Relaxed surfaces of VCaO2 (R-3m)

Miller indices refer to the conventional cell with roughly a = 3.2 Å, c = 15.7 Å. A slab's termination, or an adsorbate's site, needn't be the most stable one. Unless it was free, the lattice is the bulk crystal's, which may come from another functional.

A (10-14) slab (12 Ca, 24 O and 12 V atoms), relaxed in r2SCAN:
48
Lattice="6.3444 0 0 0 6.4064 0 0 0 26.4594" pbc="T T F"
O 5.132 1.572 7.534
Ca 3.398 3.188 7.526
O 5.132 4.775 7.534
Ca 3.398 6.391 7.526
O 1.737 1.568 7.683
V 0.256 3.147 7.723
O 1.737 4.771 7.683
V 0.256 6.351 7.723
O 0.432 0.035 9.794
Ca 5.053 1.608 9.846
V 1.913 1.654 9.845
O 0.432 3.239 9.794
Ca 5.053 4.811 9.846
V 1.913 4.857 9.845
O 3.379 0.029 9.883
O 3.379 3.232 9.883
O 2.075 1.576 12.023
O 2.075 4.779 12.023
Ca 0.378 3.196 12.105
V 3.55 3.161 12.096
Ca 0.378 6.399 12.105
V 3.55 6.365 12.096
O 5.029 1.578 12.19
O 5.029 4.781 12.19
O 3.718 0.024 14.269
O 3.718 3.227 14.269
O 0.328 0.026 14.437
Ca 2.025 1.609 14.355
V 5.197 1.643 14.363
O 0.328 3.229 14.437
Ca 2.025 4.812 14.355
V 5.197 4.847 14.363
O 5.369 1.573 16.576
V 0.49 3.151 16.614
Ca 3.694 3.197 16.614
O 5.369 4.776 16.576
V 0.49 6.354 16.614
Ca 3.694 6.4 16.614
O 1.971 1.566 16.665
O 1.971 4.769 16.665
V 2.147 1.657 18.737
V 2.147 4.861 18.737
O 0.666 0.034 18.776
O 0.666 3.237 18.776
O 3.615 0.03 18.925
Ca 5.349 1.617 18.934
O 3.615 3.233 18.925
Ca 5.349 4.82 18.934
